Relaxed structures: P-3m1 SnSe2(0001) on P63mc MgTe(10-10)

8 cells of SnSe2(0001) on 3 of MgTe(10-10), with [11-20] along [0001]; the film is strained by +2.9% and −3.0% in the plane and +0.3% along its normal. The learned potential PET-MAD placed the film on the substrate, for up to three pairs of terminations. DFT then relaxed up to 6 Å on each side of the interface, with the rest of the substrate held and the rest of the film rigid, and the same atoms of each slab alone.

The interface (30 Mg, 64 Se, 32 Sn and 30 Te atoms), relaxed in r2SCAN+rVV10:
156
Lattice="0 7.4361 0 -13.6631 0 0 0 0 56" pbc="T T F"
Te -9.111 4.424 7.118
Te -4.556 4.424 7.118
Te -0.002 4.424 7.118
Mg -13.662 6.939 7.977
Mg -9.107 6.939 7.977
Mg -4.553 6.939 7.977
Mg -11.387 3.749 8.54
Mg -6.833 3.749 8.54
Mg -2.278 3.749 8.54
Te -11.383 0.881 8.675
Te -6.829 0.881 8.675
Te -2.275 0.881 8.675
Te -11.386 4.636 11.245
Te -6.832 4.636 11.245
Te -2.277 4.636 11.245
Mg -11.387 7.42 11.336
Mg -6.833 7.42 11.336
Mg -2.279 7.42 11.336
Te -9.109 0.947 12.59
Te -4.554 0.947 12.59
Te 0 0.947 12.59
Mg -9.109 3.738 12.59
Mg -4.554 3.738 12.59
Mg 0 3.738 12.59
Mg -9.109 0.02 15.219
Mg -4.554 0.02 15.219
Mg 0 0.02 15.219
Te -9.109 4.665 15.219
Te -4.554 4.665 15.219
Te 0 4.665 15.219
Te -11.386 0.947 16.534
Te -6.832 0.947 16.534
Te -2.277 0.947 16.534
Mg -11.386 3.738 16.534
Mg -6.832 3.738 16.534
Mg -2.277 3.738 16.534
Mg -11.386 0.02 19.164
Mg -6.832 0.02 19.164
Mg -2.277 0.02 19.164
Te -11.386 4.665 19.164
Te -6.832 4.665 19.164
Te -2.277 4.665 19.164
Te -9.11 0.98 20.419
Te -4.553 0.974 20.427
Te -0.002 1.002 20.392
Mg -9.108 3.77 20.514
Mg -4.556 3.765 20.51
Mg 0 3.797 20.56
Mg -9.134 0.095 23.045
Mg -0.003 0.082 22.997
Mg -4.531 0.084 23.055
Te -9.065 4.725 23.17
Te -4.599 4.711 23.166
Te -0.005 4.735 23.249
Te -11.437 1.073 24.214
Te -6.836 0.857 24.317
Te -2.227 1.051 24.251
Mg -6.838 3.581 24.384
Mg -11.323 3.791 24.465
Mg -2.34 3.798 24.499
Se -0.118 2.573 27.049
Se -3.451 4.398 27.003
Se -0.125 6.284 27.038
Se -10.247 0.603 27.12
Se -3.665 0.677 27.097
Se -10.463 4.418 27.084
Se -6.97 2.717 27.167
Se -6.975 6.235 27.19
Sn -12.63 0.683 28.613
Sn -2.398 2.56 28.626
Sn -2.375 6.28 28.617
Sn -9.279 2.559 28.695
Sn -12.69 4.421 28.672
Sn -5.785 0.699 28.753
Sn -5.949 4.46 28.911
Sn -9.202 6.351 28.857
Se -1.241 0.71 30.188
Se -11.525 2.53 30.234
Se -1.281 4.425 30.224
Se -7.993 0.812 30.348
Se -4.6 2.595 30.287
Se -11.571 6.277 30.274
Se -4.585 6.27 30.31
Se -8.232 4.415 30.39
Se -10.345 0.741 33.365
Se -3.513 0.741 33.365
Se -6.929 2.6 33.365
Se -0.097 2.6 33.365
Se -10.345 4.459 33.365
Se -3.513 4.459 33.365
Se -6.929 6.318 33.365
Se -0.097 6.318 33.365
Sn -12.63 0.742 34.943
Sn -5.798 0.742 34.943
Sn -9.214 2.601 34.943
Sn -2.382 2.601 34.943
Sn -12.63 4.46 34.943
Sn -5.798 4.46 34.943
Sn -9.214 6.319 34.943
Sn -2.382 6.319 34.943
Se -8.083 0.74 36.52
Se -1.252 0.74 36.52
Se -11.499 2.599 36.52
Se -4.667 2.599 36.52
Se -8.083 4.458 36.52
Se -1.252 4.458 36.52
Se -11.499 6.317 36.52
Se -4.667 6.317 36.52
Se -10.345 0.741 39.602
Se -3.513 0.741 39.602
Se -6.929 2.6 39.602
Se -0.097 2.6 39.602
Se -10.345 4.459 39.602
Se -3.513 4.459 39.602
Se -6.929 6.318 39.602
Se -0.097 6.318 39.602
Sn -12.63 0.742 41.18
Sn -5.798 0.742 41.18
Sn -9.214 2.601 41.18
Sn -2.382 2.601 41.18
Sn -12.63 4.46 41.18
Sn -5.798 4.46 41.18
Sn -9.214 6.319 41.18
Sn -2.382 6.319 41.18
Se -8.083 0.74 42.758
Se -1.252 0.74 42.758
Se -11.499 2.599 42.758
Se -4.667 2.599 42.758
Se -8.083 4.458 42.758
Se -1.252 4.458 42.758
Se -11.499 6.317 42.758
Se -4.667 6.317 42.758
Se -10.339 0.749 45.789
Se -3.508 0.749 45.789
Se -6.924 2.608 45.789
Se -0.092 2.608 45.789
Se -10.339 4.467 45.789
Se -3.508 4.467 45.789
Se -6.924 6.326 45.789
Se -0.092 6.326 45.789
Sn -12.62 0.751 47.364
Sn -5.789 0.751 47.364
Sn -9.205 2.61 47.364
Sn -2.373 2.61 47.364
Sn -12.62 4.469 47.364
Sn -5.789 4.469 47.364
Sn -9.205 6.328 47.364
Sn -2.373 6.328 47.364
Se -8.076 0.752 48.934
Se -1.244 0.752 48.934
Se -11.491 2.611 48.934
Se -4.66 2.611 48.934
Se -8.076 4.47 48.934
Se -1.244 4.47 48.934
Se -11.491 6.329 48.934
Se -4.66 6.329 48.934

The strained slab of P-3m1 SnSe2(0001) alone (64 Se and 32 Sn atoms), relaxed in r2SCAN+rVV10:
96
Lattice="0 7.4361 0 -13.6631 0 0 0 0 35.84" pbc="T T F"
Se -10.353 0.735 7.048
Se -3.521 0.735 7.049
Se -6.937 2.594 7.049
Se -0.105 2.594 7.048
Se -10.353 4.453 7.048
Se -3.52 4.453 7.049
Se -6.937 6.312 7.049
Se -0.105 6.312 7.048
Sn -12.635 0.734 8.617
Sn -5.803 0.734 8.618
Sn -9.22 2.593 8.617
Sn -2.387 2.593 8.618
Sn -12.635 4.452 8.617
Sn -5.803 4.452 8.618
Sn -9.22 6.311 8.617
Sn -2.387 6.311 8.618
Se -8.088 0.734 10.194
Se -1.257 0.734 10.195
Se -11.505 2.593 10.194
Se -4.672 2.593 10.194
Se -8.088 4.452 10.194
Se -1.257 4.452 10.195
Se -11.505 6.311 10.194
Se -4.672 6.311 10.194
Se -10.355 0.734 13.222
Se -3.524 0.734 13.222
Se -6.939 2.593 13.222
Se -0.108 2.593 13.222
Se -10.355 4.452 13.222
Se -3.524 4.452 13.222
Se -6.939 6.311 13.222
Se -0.108 6.311 13.222
Sn -12.64 0.735 14.8
Sn -5.809 0.735 14.8
Sn -9.224 2.594 14.8
Sn -2.393 2.594 14.8
Sn -12.64 4.453 14.8
Sn -5.809 4.453 14.8
Sn -9.224 6.312 14.8
Sn -2.393 6.312 14.8
Se -8.094 0.733 16.378
Se -1.262 0.733 16.378
Se -11.509 2.592 16.378
Se -4.678 2.592 16.378
Se -8.094 4.451 16.378
Se -1.262 4.451 16.378
Se -11.509 6.31 16.378
Se -4.678 6.31 16.378
Se -10.355 0.734 19.459
Se -3.524 0.734 19.459
Se -6.939 2.593 19.459
Se -0.108 2.593 19.459
Se -10.355 4.452 19.459
Se -3.524 4.452 19.459
Se -6.939 6.311 19.459
Se -0.108 6.311 19.459
Sn -12.64 0.735 21.038
Sn -5.809 0.735 21.038
Sn -9.224 2.594 21.038
Sn -2.393 2.594 21.038
Sn -12.64 4.453 21.038
Sn -5.809 4.453 21.038
Sn -9.224 6.312 21.038
Sn -2.393 6.312 21.038
Se -8.094 0.733 22.615
Se -1.262 0.733 22.615
Se -11.509 2.592 22.615
Se -4.678 2.592 22.615
Se -8.094 4.451 22.615
Se -1.262 4.451 22.615
Se -11.509 6.31 22.615
Se -4.678 6.31 22.615
Se -10.35 0.742 25.646
Se -3.518 0.742 25.646
Se -6.934 2.601 25.646
Se -0.102 2.601 25.646
Se -10.35 4.46 25.646
Se -3.518 4.46 25.646
Se -6.934 6.319 25.646
Se -0.102 6.319 25.646
Sn -12.631 0.745 27.222
Sn -5.799 0.745 27.222
Sn -9.215 2.604 27.222
Sn -2.384 2.604 27.222
Sn -12.631 4.463 27.222
Sn -5.799 4.463 27.222
Sn -9.215 6.322 27.222
Sn -2.384 6.322 27.222
Se -8.086 0.745 28.792
Se -1.254 0.745 28.792
Se -11.502 2.604 28.792
Se -4.67 2.604 28.792
Se -8.086 4.463 28.792
Se -1.254 4.463 28.792
Se -11.502 6.322 28.792
Se -4.67 6.322 28.792
